Relaxed structures from a DFT study of an adlayer of atomic Rh on Rh(211)

They can include metastable forms and reference structures, such as a clean host or a free molecule. Learned potentials proposed many of the starting structures, and made any amorphous part.

A slab (Rh82), relaxed in rev-vdW-DF2 with the first 36 atoms held:
82
Lattice="10.4379 0 0 -2.0876 10.227 0 0 0 25" pbc="T T F"
Rh 9.394 0.852 6
Rh 7.307 2.557 6
Rh 5.219 4.261 6
Rh 3.131 5.966 6
Rh 1.044 7.67 6
Rh -1.044 9.375 6
Rh 3.479 0 6.778
Rh 1.392 1.704 6.778
Rh -0.696 3.409 6.778
Rh 7.654 5.114 6.778
Rh 5.567 6.818 6.778
Rh 3.479 8.523 6.778
Rh 5.915 0.852 7.556
Rh 3.827 2.557 7.556
Rh 1.74 4.261 7.556
Rh -0.348 5.966 7.556
Rh 8.002 7.67 7.556
Rh 5.915 9.375 7.556
Rh 0 0 8.334
Rh 8.35 1.704 8.334
Rh 6.263 3.409 8.334
Rh 4.175 5.114 8.334
Rh 2.088 6.818 8.334
Rh 0 8.523 8.334
Rh 2.436 0.852 9.112
Rh 0.348 2.557 9.112
Rh 8.698 4.261 9.112
Rh 6.611 5.966 9.112
Rh 4.523 7.67 9.112
Rh 2.436 9.375 9.112
Rh 6.959 0 9.89
Rh 4.871 1.704 9.89
Rh 2.783 3.409 9.89
Rh 0.696 5.114 9.89
Rh -1.392 6.818 9.89
Rh 6.959 8.523 9.89
Rh 9.393 0.846 10.649
Rh 7.301 2.555 10.649
Rh 3.131 5.959 10.649
Rh 1.038 7.668 10.649
Rh 5.214 4.255 10.658
Rh -1.049 9.368 10.658
Rh 1.387 1.694 11.426
Rh 9.729 3.393 11.441
Rh 7.646 5.107 11.426
Rh 5.563 6.808 11.426
Rh 3.466 8.507 11.44
Rh 1.383 10.221 11.426
Rh 5.901 0.835 12.214
Rh 3.815 2.541 12.199
Rh 1.725 4.244 12.214
Rh -0.362 5.948 12.214
Rh 7.99 7.655 12.199
Rh 5.9 9.357 12.214
Rh 8.337 1.689 12.97
Rh 6.246 3.392 12.964
Rh 4.161 5.094 12.964
Rh 2.075 6.802 12.97
Rh -0.016 8.504 12.964
Rh 8.336 10.207 12.964
Rh 2.442 0.859 13.74
Rh 6.617 5.974 13.741
Rh 0.318 2.574 13.772
Rh 8.721 4.236 13.772
Rh 4.494 7.688 13.772
Rh 2.459 9.349 13.772
Rh 6.967 0.01 14.535
Rh 0.704 5.123 14.535
Rh 4.869 1.69 14.563
Rh 2.77 3.405 14.563
Rh 9.045 6.805 14.561
Rh 6.946 8.519 14.561
Rh 9.387 0.843 15.236
Rh 7.298 2.547 15.236
Rh 5.191 4.228 15.249
Rh 3.123 5.955 15.236
Rh 1.037 7.661 15.236
Rh -1.07 9.342 15.249
Rh 1.361 1.62 15.947
Rh 7.576 5.064 15.946
Rh 5.534 6.733 15.947
Rh 1.316 10.18 15.947

A slab (Rh84), relaxed in rev-vdW-DF2 with the first 36 atoms held:
84
Lattice="10.4379 0 0 -2.0876 10.227 0 0 0 25" pbc="T T F"
Rh 9.394 0.852 6
Rh 7.307 2.557 6
Rh 5.219 4.261 6
Rh 3.131 5.966 6
Rh 1.044 7.67 6
Rh -1.044 9.375 6
Rh 3.479 0 6.778
Rh 1.392 1.704 6.778
Rh -0.696 3.409 6.778
Rh 7.654 5.114 6.778
Rh 5.567 6.818 6.778
Rh 3.479 8.523 6.778
Rh 5.915 0.852 7.556
Rh 3.827 2.557 7.556
Rh 1.74 4.261 7.556
Rh -0.348 5.966 7.556
Rh 8.002 7.67 7.556
Rh 5.915 9.375 7.556
Rh 0 0 8.334
Rh 8.35 1.704 8.334
Rh 6.263 3.409 8.334
Rh 4.175 5.114 8.334
Rh 2.088 6.818 8.334
Rh 0 8.523 8.334
Rh 2.436 0.852 9.112
Rh 0.348 2.557 9.112
Rh 8.698 4.261 9.112
Rh 6.611 5.966 9.112
Rh 4.523 7.67 9.112
Rh 2.436 9.375 9.112
Rh 6.959 0 9.89
Rh 4.871 1.704 9.89
Rh 2.783 3.409 9.89
Rh 0.696 5.114 9.89
Rh -1.392 6.818 9.89
Rh 6.959 8.523 9.89
Rh 9.39 0.847 10.652
Rh 7.302 2.551 10.652
Rh 5.215 4.256 10.652
Rh 3.127 5.96 10.652
Rh 1.04 7.665 10.652
Rh -1.048 9.37 10.652
Rh 1.386 1.698 11.429
Rh 9.736 3.402 11.429
Rh 7.649 5.107 11.429
Rh 5.561 6.811 11.429
Rh 3.474 8.516 11.429
Rh 1.386 10.22 11.429
Rh 5.906 0.842 12.22
Rh 3.819 2.547 12.22
Rh 1.731 4.251 12.221
Rh -0.356 5.955 12.22
Rh 7.994 7.66 12.22
Rh 5.906 9.365 12.22
Rh 8.333 1.683 12.968
Rh 6.245 3.388 12.968
Rh 4.158 5.092 12.968
Rh 2.07 6.797 12.968
Rh -0.017 8.502 12.968
Rh 8.333 10.206 12.968
Rh 2.437 0.854 13.738
Rh 0.349 2.557 13.737
Rh 8.699 4.262 13.737
Rh 6.612 5.967 13.738
Rh 4.524 7.671 13.737
Rh 2.436 9.376 13.738
Rh 4.87 1.704 14.585
Rh 2.783 3.409 14.585
Rh 0.695 5.113 14.586
Rh -1.392 6.818 14.585
Rh 6.958 8.522 14.585
Rh 4.871 10.226 14.585
Rh 9.385 0.841 15.259
Rh 7.297 2.546 15.26
Rh 5.211 4.252 15.259
Rh 3.122 5.955 15.259
Rh 1.035 7.66 15.258
Rh -1.053 9.364 15.259
Rh 1.352 1.657 15.977
Rh 9.703 3.361 15.977
Rh 7.617 5.065 15.977
Rh 5.527 6.773 15.977
Rh 3.441 8.475 15.977
Rh 1.353 10.178 15.977

A slab (Rh84), relaxed in rev-vdW-DF2 with the first 36 atoms held:
84
Lattice="10.4379 0 0 -2.0876 10.227 0 0 0 25" pbc="T T F"
Rh 9.394 0.852 6
Rh 7.307 2.557 6
Rh 5.219 4.261 6
Rh 3.131 5.966 6
Rh 1.044 7.67 6
Rh -1.044 9.375 6
Rh 3.479 0 6.778
Rh 1.392 1.704 6.778
Rh -0.696 3.409 6.778
Rh 7.654 5.114 6.778
Rh 5.567 6.818 6.778
Rh 3.479 8.523 6.778
Rh 5.915 0.852 7.556
Rh 3.827 2.557 7.556
Rh 1.74 4.261 7.556
Rh -0.348 5.966 7.556
Rh 8.002 7.67 7.556
Rh 5.915 9.375 7.556
Rh 0 0 8.334
Rh 8.35 1.704 8.334
Rh 6.263 3.409 8.334
Rh 4.175 5.114 8.334
Rh 2.088 6.818 8.334
Rh 0 8.523 8.334
Rh 2.436 0.852 9.112
Rh 0.348 2.557 9.112
Rh 8.698 4.261 9.112
Rh 6.611 5.966 9.112
Rh 4.523 7.67 9.112
Rh 2.436 9.375 9.112
Rh 6.959 0 9.89
Rh 4.871 1.704 9.89
Rh 2.783 3.409 9.89
Rh 0.696 5.114 9.89
Rh -1.392 6.818 9.89
Rh 6.959 8.523 9.89
Rh 5.214 4.253 10.646
Rh 9.389 0.853 10.654
Rh 7.303 2.547 10.653
Rh 3.12 5.961 10.653
Rh 1.04 7.664 10.657
Rh -1.042 9.373 10.656
Rh 1.384 1.7 11.446
Rh 9.738 3.401 11.427
Rh 7.643 5.095 11.428
Rh 5.55 6.799 11.433
Rh 3.473 8.512 11.423
Rh 1.388 10.22 11.438
Rh 5.903 0.83 12.213
Rh 3.817 2.541 12.209
Rh 1.727 4.25 12.207
Rh -0.364 5.955 12.211
Rh 7.992 7.658 12.208
Rh 5.905 9.36 12.202
Rh 10.432 0.002 12.98
Rh 8.34 1.688 12.987
Rh 6.249 3.392 12.97
Rh 4.157 5.097 12.966
Rh 2.07 6.806 12.987
Rh -0.001 8.516 12.994
Rh 8.698 4.256 13.739
Rh 6.604 5.95 13.714
Rh 4.515 7.662 13.726
Rh 2.417 0.841 13.81
Rh 0.373 2.541 13.805
Rh 2.411 9.395 13.797
Rh 6.916 0.021 14.545
Rh 4.866 1.705 14.506
Rh 2.799 3.41 14.512
Rh 6.951 8.525 14.499
Rh 0.696 5.093 14.559
Rh -1.354 6.791 14.56
Rh -1.085 9.328 15.248
Rh 9.369 0.847 15.293
Rh 7.278 2.566 15.28
Rh 5.209 4.256 15.265
Rh 3.133 5.95 15.265
Rh 1.063 7.67 15.265
Rh 9.655 3.385 15.968
Rh 7.616 5.106 15.998
Rh 5.553 6.766 16.013
Rh 3.508 8.451 15.98
Rh 7.929 7.631 16.715
Rh 5.907 9.281 16.716

A slab (Rh86), relaxed in rev-vdW-DF2 with the first 36 atoms held:
86
Lattice="10.4379 0 0 -2.0876 10.227 0 0 0 25" pbc="T T F"
Rh 9.394 0.852 6
Rh 7.307 2.557 6
Rh 5.219 4.261 6
Rh 3.131 5.966 6
Rh 1.044 7.67 6
Rh -1.044 9.375 6
Rh 3.479 0 6.778
Rh 1.392 1.704 6.778
Rh -0.696 3.409 6.778
Rh 7.654 5.114 6.778
Rh 5.567 6.818 6.778
Rh 3.479 8.523 6.778
Rh 5.915 0.852 7.556
Rh 3.827 2.557 7.556
Rh 1.74 4.261 7.556
Rh -0.348 5.966 7.556
Rh 8.002 7.67 7.556
Rh 5.915 9.375 7.556
Rh 0 0 8.334
Rh 8.35 1.704 8.334
Rh 6.263 3.409 8.334
Rh 4.175 5.114 8.334
Rh 2.088 6.818 8.334
Rh 0 8.523 8.334
Rh 2.436 0.852 9.112
Rh 0.348 2.557 9.112
Rh 8.698 4.261 9.112
Rh 6.611 5.966 9.112
Rh 4.523 7.67 9.112
Rh 2.436 9.375 9.112
Rh 6.959 0 9.89
Rh 4.871 1.704 9.89
Rh 2.783 3.409 9.89
Rh 0.696 5.114 9.89
Rh -1.392 6.818 9.89
Rh 6.959 8.523 9.89
Rh 9.389 0.85 10.657
Rh 7.302 2.55 10.658
Rh 5.215 4.253 10.656
Rh 3.123 5.96 10.656
Rh 1.038 7.664 10.658
Rh -1.045 9.37 10.657
Rh 1.388 1.7 11.433
Rh 9.741 3.402 11.427
Rh 7.649 5.104 11.424
Rh 5.557 6.806 11.428
Rh 3.471 8.515 11.424
Rh 1.384 10.225 11.427
Rh 5.906 0.839 12.223
Rh 3.823 2.553 12.219
Rh 1.736 4.256 12.219
Rh -0.36 5.955 12.223
Rh 7.991 7.659 12.213
Rh 5.906 9.362 12.213
Rh 8.336 1.685 12.989
Rh 6.247 3.39 12.985
Rh 4.16 5.095 12.98
Rh 2.072 6.799 12.986
Rh -0.016 8.504 12.989
Rh 8.337 10.211 12.981
Rh 2.428 0.851 13.745
Rh 0.348 2.55 13.745
Rh 8.697 4.252 13.739
Rh 6.604 5.952 13.727
Rh 4.511 7.662 13.727
Rh 2.427 9.372 13.738
Rh 6.96 8.524 14.511
Rh 6.93 0.021 14.555
Rh 4.867 1.699 14.581
Rh 2.785 3.411 14.592
Rh 0.691 5.109 14.58
Rh -1.365 6.794 14.556
Rh 9.374 0.846 15.339
Rh 7.294 2.566 15.289
Rh 5.215 4.259 15.272
Rh 3.13 5.962 15.272
Rh 1.056 7.66 15.289
Rh -1.046 9.354 15.339
Rh 1.351 1.654 15.98
Rh 9.7 3.366 15.982
Rh 7.645 5.109 16.005
Rh 5.539 6.784 16.018
Rh 3.476 8.512 16.005
Rh 1.357 10.178 15.982
Rh 7.914 7.623 16.725
Rh 5.886 9.279 16.725

A slab (Rh86), relaxed in rev-vdW-DF2 with the first 36 atoms held:
86
Lattice="10.4379 0 0 -2.0876 10.227 0 0 0 25" pbc="T T F"
Rh 9.394 0.852 6
Rh 7.307 2.557 6
Rh 5.219 4.261 6
Rh 3.131 5.966 6
Rh 1.044 7.67 6
Rh -1.044 9.375 6
Rh 3.479 0 6.778
Rh 1.392 1.704 6.778
Rh -0.696 3.409 6.778
Rh 7.654 5.114 6.778
Rh 5.567 6.818 6.778
Rh 3.479 8.523 6.778
Rh 5.915 0.852 7.556
Rh 3.827 2.557 7.556
Rh 1.74 4.261 7.556
Rh -0.348 5.966 7.556
Rh 8.002 7.67 7.556
Rh 5.915 9.375 7.556
Rh 0 0 8.334
Rh 8.35 1.704 8.334
Rh 6.263 3.409 8.334
Rh 4.175 5.114 8.334
Rh 2.088 6.818 8.334
Rh 0 8.523 8.334
Rh 2.436 0.852 9.112
Rh 0.348 2.557 9.112
Rh 8.698 4.261 9.112
Rh 6.611 5.966 9.112
Rh 4.523 7.67 9.112
Rh 2.436 9.375 9.112
Rh 6.959 0 9.89
Rh 4.871 1.704 9.89
Rh 2.783 3.409 9.89
Rh 0.696 5.114 9.89
Rh -1.392 6.818 9.89
Rh 6.959 8.523 9.89
Rh 9.386 0.848 10.658
Rh 7.304 2.548 10.658
Rh 5.215 4.257 10.655
Rh 3.123 5.962 10.658
Rh 1.042 7.661 10.658
Rh -1.048 9.37 10.655
Rh 1.388 1.694 11.432
Rh 9.738 3.404 11.425
Rh 7.645 5.107 11.432
Rh 5.563 6.807 11.432
Rh 3.475 8.517 11.425
Rh 1.382 10.221 11.432
Rh 5.898 0.843 12.222
Rh 3.821 2.549 12.213
Rh 1.734 4.243 12.222
Rh -0.364 5.957 12.222
Rh 7.996 7.663 12.213
Rh 5.909 9.357 12.222
Rh 8.332 1.682 12.993
Rh 6.247 3.388 12.98
Rh 4.158 5.094 12.979
Rh 2.069 6.796 12.993
Rh -0.015 8.502 12.98
Rh 8.334 10.208 12.979
Rh 2.425 0.839 13.739
Rh 0.343 2.55 13.739
Rh 8.693 4.255 13.739
Rh 6.6 5.953 13.739
Rh 4.518 7.664 13.739
Rh 2.43 9.368 13.739
Rh 4.909 1.687 14.579
Rh 2.759 3.442 14.579
Rh 0.684 5.099 14.558
Rh -1.354 6.8 14.578
Rh 6.933 8.556 14.578
Rh 4.859 10.213 14.558
Rh 9.395 0.854 15.289
Rh 7.308 2.558 15.289
Rh 5.202 4.241 15.316
Rh 3.133 5.968 15.289
Rh 1.045 7.672 15.289
Rh -1.061 9.354 15.316
Rh 1.371 1.687 16.004
Rh 9.707 3.365 15.99
Rh 7.642 5.09 16.004
Rh 5.546 6.801 16.004
Rh 3.443 8.479 15.989
Rh 1.379 10.202 16.004
Rh 3.746 2.457 16.703
Rh 7.923 7.573 16.702

A slab (Rh86), relaxed in rev-vdW-DF2 with the first 36 atoms held:
86
Lattice="10.4379 0 0 -2.0876 10.227 0 0 0 25" pbc="T T F"
Rh 9.394 0.852 6
Rh 7.307 2.557 6
Rh 5.219 4.261 6
Rh 3.131 5.966 6
Rh 1.044 7.67 6
Rh -1.044 9.375 6
Rh 3.479 0 6.778
Rh 1.392 1.704 6.778
Rh -0.696 3.409 6.778
Rh 7.654 5.114 6.778
Rh 5.567 6.818 6.778
Rh 3.479 8.523 6.778
Rh 5.915 0.852 7.556
Rh 3.827 2.557 7.556
Rh 1.74 4.261 7.556
Rh -0.348 5.966 7.556
Rh 8.002 7.67 7.556
Rh 5.915 9.375 7.556
Rh 0 0 8.334
Rh 8.35 1.704 8.334
Rh 6.263 3.409 8.334
Rh 4.175 5.114 8.334
Rh 2.088 6.818 8.334
Rh 0 8.523 8.334
Rh 2.436 0.852 9.112
Rh 0.348 2.557 9.112
Rh 8.698 4.261 9.112
Rh 6.611 5.966 9.112
Rh 4.523 7.67 9.112
Rh 2.436 9.375 9.112
Rh 6.959 0 9.89
Rh 4.871 1.704 9.89
Rh 2.783 3.409 9.89
Rh 0.696 5.114 9.89
Rh -1.392 6.818 9.89
Rh 6.959 8.523 9.89
Rh 9.387 0.846 10.66
Rh 7.301 2.55 10.655
Rh 5.214 4.253 10.66
Rh 3.127 5.963 10.655
Rh 1.038 7.663 10.662
Rh -1.045 9.37 10.655
Rh 1.386 1.695 11.43
Rh 9.738 3.398 11.427
Rh 7.645 5.107 11.427
Rh 5.559 6.811 11.43
Rh 3.476 8.517 11.43
Rh 1.387 10.222 11.43
Rh 5.907 0.842 12.22
Rh 3.816 2.551 12.221
Rh 1.732 4.249 12.213
Rh -0.362 5.949 12.224
Rh 7.992 7.66 12.213
Rh 5.911 9.363 12.221
Rh 8.334 1.685 12.987
Rh 6.247 3.389 12.987
Rh 4.159 5.094 12.983
Rh 2.07 6.796 12.989
Rh -0.018 8.5 12.989
Rh 8.335 10.207 12.983
Rh 2.43 0.837 13.744
Rh 0.348 2.546 13.729
Rh 8.688 4.249 13.737
Rh 6.6 5.964 13.729
Rh 4.509 7.662 13.744
Rh 2.435 9.374 13.742
Rh 4.867 1.697 14.575
Rh 2.814 3.394 14.574
Rh 0.667 5.129 14.559
Rh -1.37 6.793 14.559
Rh 6.938 8.549 14.574
Rh 4.864 10.222 14.575
Rh 9.378 0.855 15.282
Rh 7.308 2.558 15.283
Rh 5.224 4.246 15.282
Rh 3.129 5.945 15.334
Rh 1.039 7.664 15.298
Rh -1.064 9.368 15.334
Rh 1.374 1.682 15.999
Rh 9.722 3.392 16.003
Rh 7.642 5.09 16.003
Rh 5.549 6.796 15.999
Rh 3.438 8.475 15.986
Rh 1.353 10.177 15.986
Rh 1.661 4.173 16.699
Rh 7.932 7.575 16.699

A slab (Rh86), relaxed in rev-vdW-DF2 with the first 36 atoms held:
86
Lattice="10.4379 0 0 -2.0876 10.227 0 0 0 25" pbc="T T F"
Rh 9.394 0.852 6
Rh 7.307 2.557 6
Rh 5.219 4.261 6
Rh 3.131 5.966 6
Rh 1.044 7.67 6
Rh -1.044 9.375 6
Rh 3.479 0 6.778
Rh 1.392 1.704 6.778
Rh -0.696 3.409 6.778
Rh 7.654 5.114 6.778
Rh 5.567 6.818 6.778
Rh 3.479 8.523 6.778
Rh 5.915 0.852 7.556
Rh 3.827 2.557 7.556
Rh 1.74 4.261 7.556
Rh -0.348 5.966 7.556
Rh 8.002 7.67 7.556
Rh 5.915 9.375 7.556
Rh 0 0 8.334
Rh 8.35 1.704 8.334
Rh 6.263 3.409 8.334
Rh 4.175 5.114 8.334
Rh 2.088 6.818 8.334
Rh 0 8.523 8.334
Rh 2.436 0.852 9.112
Rh 0.348 2.557 9.112
Rh 8.698 4.261 9.112
Rh 6.611 5.966 9.112
Rh 4.523 7.67 9.112
Rh 2.436 9.375 9.112
Rh 6.959 0 9.89
Rh 4.871 1.704 9.89
Rh 2.783 3.409 9.89
Rh 0.696 5.114 9.89
Rh -1.392 6.818 9.89
Rh 6.959 8.523 9.89
Rh 9.393 0.85 10.659
Rh 7.303 2.555 10.657
Rh 5.213 4.252 10.661
Rh 3.127 5.957 10.652
Rh 1.034 7.664 10.654
Rh -1.047 9.37 10.658
Rh 1.39 1.699 11.431
Rh 9.738 3.404 11.443
Rh 7.649 5.107 11.425
Rh 5.56 6.806 11.426
Rh 3.463 8.507 11.426
Rh 1.383 10.221 11.427
Rh 5.909 0.839 12.209
Rh 3.828 2.546 12.213
Rh 1.732 4.249 12.217
Rh -0.364 5.957 12.22
Rh 7.993 7.66 12.202
Rh 5.903 9.364 12.216
Rh 8.348 1.704 12.998
Rh 6.257 3.397 12.996
Rh 4.16 5.093 12.986
Rh 2.074 6.8 12.978
Rh -0.017 8.507 12.995
Rh 8.346 10.22 12.992
Rh 6.608 5.959 13.728
Rh 4.504 7.656 13.72
Rh 2.425 9.364 13.722
Rh 2.434 0.851 13.75
Rh 0.324 2.571 13.795
Rh 8.716 4.235 13.802
Rh 6.957 0.011 14.502
Rh 0.698 5.122 14.527
Rh 6.967 8.512 14.498
Rh 4.849 1.724 14.572
Rh 2.77 3.404 14.569
Rh -1.37 6.794 14.56
Rh 9.389 0.84 15.303
Rh 7.296 2.564 15.316
Rh 5.196 4.266 15.28
Rh 3.127 5.967 15.277
Rh 1.056 7.655 15.283
Rh -1.029 9.346 15.352
Rh 1.38 1.624 15.968
Rh 7.578 5.134 15.984
Rh 5.533 6.801 16.024
Rh 3.465 8.498 16.011
Rh 1.401 10.199 16.006
Rh 5.942 0.757 16.744
Rh 7.896 7.672 16.739
Rh 5.862 9.329 16.735

A slab (Rh88), relaxed in rev-vdW-DF2 with the first 36 atoms held:
88
Lattice="10.4379 0 0 -2.0876 10.227 0 0 0 25" pbc="T T F"
Rh 9.394 0.852 6
Rh 7.307 2.557 6
Rh 5.219 4.261 6
Rh 3.131 5.966 6
Rh 1.044 7.67 6
Rh -1.044 9.375 6
Rh 3.479 0 6.778
Rh 1.392 1.704 6.778
Rh -0.696 3.409 6.778
Rh 7.654 5.114 6.778
Rh 5.567 6.818 6.778
Rh 3.479 8.523 6.778
Rh 5.915 0.852 7.556
Rh 3.827 2.557 7.556
Rh 1.74 4.261 7.556
Rh -0.348 5.966 7.556
Rh 8.002 7.67 7.556
Rh 5.915 9.375 7.556
Rh 0 0 8.334
Rh 8.35 1.704 8.334
Rh 6.263 3.409 8.334
Rh 4.175 5.114 8.334
Rh 2.088 6.818 8.334
Rh 0 8.523 8.334
Rh 2.436 0.852 9.112
Rh 0.348 2.557 9.112
Rh 8.698 4.261 9.112
Rh 6.611 5.966 9.112
Rh 4.523 7.67 9.112
Rh 2.436 9.375 9.112
Rh 6.959 0 9.89
Rh 4.871 1.704 9.89
Rh 2.783 3.409 9.89
Rh 0.696 5.114 9.89
Rh -1.392 6.818 9.89
Rh 6.959 8.523 9.89
Rh 9.39 0.848 10.659
Rh 7.301 2.554 10.66
Rh 5.217 4.255 10.66
Rh 3.128 5.96 10.659
Rh 1.036 7.663 10.661
Rh -1.049 9.366 10.661
Rh 1.381 1.699 11.428
Rh 9.737 3.403 11.431
Rh 7.652 5.111 11.433
Rh 5.562 6.812 11.431
Rh 3.476 8.511 11.428
Rh 1.384 10.218 11.422
Rh 5.906 0.839 12.217
Rh 3.816 2.546 12.217
Rh 1.737 4.254 12.212
Rh -0.347 5.957 12.222
Rh 7.994 7.669 12.222
Rh 5.908 9.371 12.212
Rh 8.339 1.695 12.999
Rh 6.255 3.4 13.007
Rh 4.168 5.101 12.999
Rh 2.076 6.8 12.998
Rh -0.015 8.505 13
Rh 8.335 10.212 12.998
Rh 2.419 0.836 13.727
Rh 0.333 2.543 13.741
Rh 4.513 7.653 13.741
Rh 2.423 9.356 13.727
Rh 8.695 4.255 13.75
Rh 6.605 5.962 13.75
Rh 6.959 0.001 14.517
Rh 4.87 1.704 14.498
Rh 2.785 3.409 14.517
Rh 0.677 5.133 14.574
Rh 9.039 6.809 14.573
Rh 6.982 8.508 14.574
Rh 9.399 0.835 15.348
Rh 3.113 5.968 15.348
Rh 1.04 7.676 15.295
Rh -1.037 9.372 15.295
Rh 7.313 2.552 15.368
Rh 5.213 4.266 15.368
Rh 1.388 1.678 16.028
Rh 9.741 3.392 16.012
Rh 7.622 5.074 15.991
Rh 5.55 6.814 16.012
Rh 3.454 8.514 16.028
Rh 1.376 10.208 16.024
Rh 5.85 0.809 16.749
Rh 3.798 2.485 16.749
Rh 1.737 4.168 16.744
Rh 5.825 9.353 16.744

A slab (Rh88), relaxed in rev-vdW-DF2 with the first 36 atoms held:
88
Lattice="10.4379 0 0 -2.0876 10.227 0 0 0 25" pbc="T T F"
Rh 9.394 0.852 6
Rh 7.307 2.557 6
Rh 5.219 4.261 6
Rh 3.131 5.966 6
Rh 1.044 7.67 6
Rh -1.044 9.375 6
Rh 3.479 0 6.778
Rh 1.392 1.704 6.778
Rh -0.696 3.409 6.778
Rh 7.654 5.114 6.778
Rh 5.567 6.818 6.778
Rh 3.479 8.523 6.778
Rh 5.915 0.852 7.556
Rh 3.827 2.557 7.556
Rh 1.74 4.261 7.556
Rh -0.348 5.966 7.556
Rh 8.002 7.67 7.556
Rh 5.915 9.375 7.556
Rh 0 0 8.334
Rh 8.35 1.704 8.334
Rh 6.263 3.409 8.334
Rh 4.175 5.114 8.334
Rh 2.088 6.818 8.334
Rh 0 8.523 8.334
Rh 2.436 0.852 9.112
Rh 0.348 2.557 9.112
Rh 8.698 4.261 9.112
Rh 6.611 5.966 9.112
Rh 4.523 7.67 9.112
Rh 2.436 9.375 9.112
Rh 6.959 0 9.89
Rh 4.871 1.704 9.89
Rh 2.783 3.409 9.89
Rh 0.696 5.114 9.89
Rh -1.392 6.818 9.89
Rh 6.959 8.523 9.89
Rh 9.385 0.845 10.664
Rh 7.305 2.551 10.659
Rh 5.215 4.256 10.66
Rh 3.126 5.963 10.659
Rh 1.039 7.66 10.664
Rh -1.048 9.37 10.657
Rh 1.384 1.695 11.428
Rh 9.736 3.403 11.426
Rh 7.648 5.109 11.434
Rh 5.564 6.81 11.434
Rh 3.475 8.515 11.426
Rh 1.384 10.218 11.428
Rh 5.904 0.843 12.212
Rh 3.821 2.549 12.218
Rh 1.733 4.249 12.212
Rh -0.355 5.957 12.223
Rh 7.999 7.666 12.213
Rh 5.908 9.367 12.223
Rh 8.333 1.689 13.009
Rh 6.255 3.399 12.998
Rh 4.167 5.104 12.998
Rh 2.076 6.798 13.009
Rh -0.016 8.502 12.997
Rh 8.334 10.208 12.997
Rh 2.416 0.828 13.734
Rh 0.337 2.543 13.729
Rh 6.605 5.959 13.739
Rh 2.424 9.361 13.729
Rh 8.691 4.245 13.751
Rh 4.509 7.66 13.751
Rh 4.88 1.7 14.508
Rh 2.777 3.417 14.508
Rh 0.675 5.12 14.56
Rh -1.363 6.793 14.571
Rh 6.929 8.545 14.571
Rh 4.882 10.208 14.56
Rh 9.392 0.85 15.306
Rh 5.211 4.252 15.347
Rh 1.042 7.668 15.306
Rh -1.056 9.36 15.344
Rh 7.312 2.553 15.373
Rh 3.127 5.97 15.373
Rh 1.371 1.674 16.023
Rh 9.744 3.388 16.012
Rh 7.639 5.09 16.007
Rh 5.548 6.798 16.007
Rh 3.459 8.52 16.012
Rh 1.366 10.2 16.023
Rh 5.816 0.844 16.746
Rh 3.771 2.488 16.739
Rh 1.751 4.163 16.746
Rh 7.933 7.585 16.7

A slab (Rh88), relaxed in rev-vdW-DF2 with the first 36 atoms held:
88
Lattice="10.4379 0 0 -2.0876 10.227 0 0 0 25" pbc="T T F"
Rh 9.394 0.852 6
Rh 7.307 2.557 6
Rh 5.219 4.261 6
Rh 3.131 5.966 6
Rh 1.044 7.67 6
Rh -1.044 9.375 6
Rh 3.479 0 6.778
Rh 1.392 1.704 6.778
Rh -0.696 3.409 6.778
Rh 7.654 5.114 6.778
Rh 5.567 6.818 6.778
Rh 3.479 8.523 6.778
Rh 5.915 0.852 7.556
Rh 3.827 2.557 7.556
Rh 1.74 4.261 7.556
Rh -0.348 5.966 7.556
Rh 8.002 7.67 7.556
Rh 5.915 9.375 7.556
Rh 0 0 8.334
Rh 8.35 1.704 8.334
Rh 6.263 3.409 8.334
Rh 4.175 5.114 8.334
Rh 2.088 6.818 8.334
Rh 0 8.523 8.334
Rh 2.436 0.852 9.112
Rh 0.348 2.557 9.112
Rh 8.698 4.261 9.112
Rh 6.611 5.966 9.112
Rh 4.523 7.67 9.112
Rh 2.436 9.375 9.112
Rh 6.959 0 9.89
Rh 4.871 1.704 9.89
Rh 2.783 3.409 9.89
Rh 0.696 5.114 9.89
Rh -1.392 6.818 9.89
Rh 6.959 8.523 9.89
Rh 9.388 0.845 10.663
Rh 7.305 2.549 10.658
Rh 5.211 4.259 10.658
Rh 3.125 5.958 10.663
Rh 1.043 7.662 10.658
Rh -1.052 9.372 10.658
Rh 1.389 1.697 11.426
Rh 9.735 3.405 11.426
Rh 7.647 5.104 11.433
Rh 5.565 6.81 11.426
Rh 3.472 8.519 11.426
Rh 1.384 10.217 11.434
Rh 5.908 0.85 12.213
Rh 3.826 2.55 12.213
Rh 1.729 4.249 12.224
Rh -0.354 5.963 12.213
Rh 8.001 7.663 12.212
Rh 5.904 9.362 12.224
Rh 8.337 1.69 13.006
Rh 6.253 3.398 12.991
Rh 4.163 5.098 13.006
Rh 2.075 6.803 13.006
Rh -0.009 8.511 12.991
Rh 8.338 10.212 13.006
Rh 2.425 0.838 13.737
Rh 0.339 2.547 13.742
Rh 8.686 4.248 13.737
Rh 6.6 5.951 13.737
Rh 4.515 7.66 13.742
Rh 2.423 9.362 13.737
Rh 4.878 1.713 14.519
Rh -1.385 6.826 14.519
Rh 2.755 3.429 14.555
Rh 0.721 5.09 14.555
Rh 6.93 8.543 14.554
Rh 4.896 10.204 14.554
Rh 9.405 0.866 15.323
Rh 3.142 5.979 15.322
Rh 7.307 2.547 15.351
Rh 5.209 4.26 15.35
Rh 1.044 7.66 15.351
Rh -1.054 9.373 15.351
Rh 1.387 1.697 16.013
Rh 9.736 3.403 16.013
Rh 7.63 5.085 16.022
Rh 5.562 6.811 16.013
Rh 3.473 8.517 16.013
Rh 1.369 10.198 16.022
Rh 5.837 0.808 16.73
Rh 3.798 2.469 16.729
Rh -0.429 5.92 16.73
Rh 7.974 7.584 16.73
